Relaxed crystal structures

Cs2TeOF4 (Cmcm), relaxed in PBE:
{"group": "Cmcm", "cell": {"a": 6.844, "b": 15.438, "c": 7.31}, "sites": [["Cs", "4c", 0, 0.0681, 0.25], ["Cs", "4c", 0, 0.7453, 0.25], ["Te", "4c", 0, 0.386, 0.25], ["O", "4c", 0, 0.2684, 0.25], ["F", "16h", 0.2223, 0.3868, 0.0482]]}

CsLuOF2 (P4/mmm), relaxed in PBE:
{"group": "P4/mmm", "cell": {"a": 4.565, "c": 4.308}, "sites": [["Cs", "1d", 0.5, 0.5, 0.5], ["Lu", "1a", 0, 0, 0], ["O", "1b", 0, 0, 0.5], ["F", "2f", 0, 0.5, 0]]}

KLuOF2 (P4/mmm), relaxed in PBE:
{"group": "P4/mmm", "cell": {"a": 4.429, "c": 4.278}, "sites": [["K", "1d", 0.5, 0.5, 0.5], ["Lu", "1a", 0, 0, 0], ["O", "1b", 0, 0, 0.5], ["F", "2f", 0, 0.5, 0]]}

CsBi2F7 (P63/mmc), relaxed in PBE:
{"group": "P6_3/mmc", "cell": {"a": 4.224, "c": 24.923}, "sites": [["Cs", "2a", 0, 0, 0], ["Bi", "4f", "1/3", "2/3", 0.1574], ["F", "2c", "1/3", "2/3", 0.25], ["F", "4f", "1/3", "2/3", 0.0679], ["F", "4e", 0, 0, 0.1386], ["F", "4f", "2/3", "1/3", 0.1707]]}

CsPbLuF6 (I4mm), relaxed in PBE:
{"group": "I4mm", "cell": {"a": 4.29, "c": 20.113}, "sites": [["Lu", "2a", 0, 0, 0], ["Cs", "2a", 0, 0, 0.6586], ["Pb", "2a", 0, 0, 0.3205], ["F", "4b", 0, 0.5, 0.0037], ["F", "4b", 0, 0.5, 0.2675], ["F", "2a", 0, 0, 0.1066], ["F", "2a", 0, 0, 0.8955]]}

CsPbLuF6 (Pc), relaxed in PBE:
{"group": "Pc", "cell": {"a": 11.173, "b": 6.105, "c": 6.113, "beta": 111.91}, "sites": [["Lu", "2a", 0, 0.2498, 0], ["Cs", "2a", 0.3102, 0.2503, 0.7102], ["Pb", "2a", 0.6224, 0.2488, 0.4416], ["F", "2a", 0.2043, 0.2542, 0.1355], ["F", "2a", 0.7946, 0.2425, 0.847], ["F", "2a", 0.0018, 0.5236, 0.2267], ["F", "2a", 1.0075, 0.0242, 0.2782], ["F", "2a", 0.5168, 0.0063, 0.5914], ["F", "2a", 0.5184, 0.493, 0.5929]]}

CsTlLuF5 (C2221), relaxed in PBE:
{"group": "C222_1", "cell": {"a": 6.92, "b": 12.872, "c": 7.42}, "sites": [["Cs", "4b", 0, 0.1803, 0.25], ["Tl", "4b", 0, 0.8672, 0.25], ["Lu", "4a", 0.572, 0, 0], ["F", "4a", 0.8927, 0, 0], ["F", "8c", 0.1106, 0.3358, 0.9832], ["F", "8c", 0.1715, 0.4901, 0.3045]]}

CsPbLuF6 (C2/m), relaxed in PBE:
{"group": "C2/m", "cell": {"a": 11.783, "b": 6.894, "c": 7.411, "beta": 84.57}, "sites": [["Lu", "4i", 0.0388, 0, 0.2365], ["Pb", "4i", 0.3412, 0, 1.0128], ["Cs", "4i", 0.3404, 0, 0.5132], ["F", "4i", 0.1004, 0, 0.5225], ["F", "4i", 0.1083, 0, 0.9426], ["F", "8j", 0.2051, 0.1951, 0.2026], ["F", "8j", 0.9862, 0.3032, 0.2146]]}

CsPbLuF6 (P-1), relaxed in PBE:
{"group": "P-1", "cell": {"a": 7.498, "b": 6.824, "c": 7.474, "alpha": 83.86, "beta": 77.99, "gamma": 57.98}, "sites": [["Lu", "2i", 0.0564, 0.0254, 0.2324], ["Pb", "2i", 0.3065, 0.3944, -0.0505], ["Cs", "2i", 0.3213, 0.3335, 0.4631], ["F", "2i", 0.0234, 0.1584, 0.5334], ["F", "2i", 0.1004, 0.1008, 0.9301], ["F", "2i", 0.0202, 0.3959, 0.1944], ["F", "2i", 0.3776, 0.967, 0.2296], ["F", "2i", 0.7178, 0.3086, 0.2712], ["F", "2i", 0.3081, 0.6511, 0.1446]]}

CsTlLuF5 (P-1), relaxed in PBE:
{"group": "P-1", "cell": {"a": 7.092, "b": 7.42, "c": 7.129, "alpha": 91.39, "beta": 118.81, "gamma": 86.28}, "sites": [["Lu", "2i", 0.0739, 0.2434, 0.0027], ["Tl", "2i", 0.6739, 0.0008, 0.319], ["Cs", "2i", 0.6573, 0.4998, 0.3175], ["F", "2i", 0.3856, 0.2249, 0.002], ["F", "2i", 0.2775, 0.2404, 0.3429], ["F", "2i", 0.9481, 0.2457, 0.6613], ["F", "2i", 0.1679, 0.546, 0.0045], ["F", "2i", 0.16, 0.9348, -0.0141]]}

CsPbLuF6 (P21), relaxed in PBE:
{"group": "P2_1", "cell": {"a": 8.059, "b": 7.485, "c": 6.441, "beta": 116.3}, "sites": [["Lu", "2a", 0.0393, 0.25, 0.9609], ["Pb", "2a", 0.1882, 0.028, 0.5643], ["Cs", "2a", 0.4064, 0.5256, 0.6813], ["F", "2a", 0.0585, 0.5385, 0.844], ["F", "2a", 0.035, 0.9645, 0.8399], ["F", "2a", -0.0195, 0.2419, 0.5562], ["F", "2a", 0.3012, 0.2282, -0.0761], ["F", "2a", 0.7486, 0.289, 0.7391], ["F", "2a", 0.2604, 0.2296, 0.3244]]}
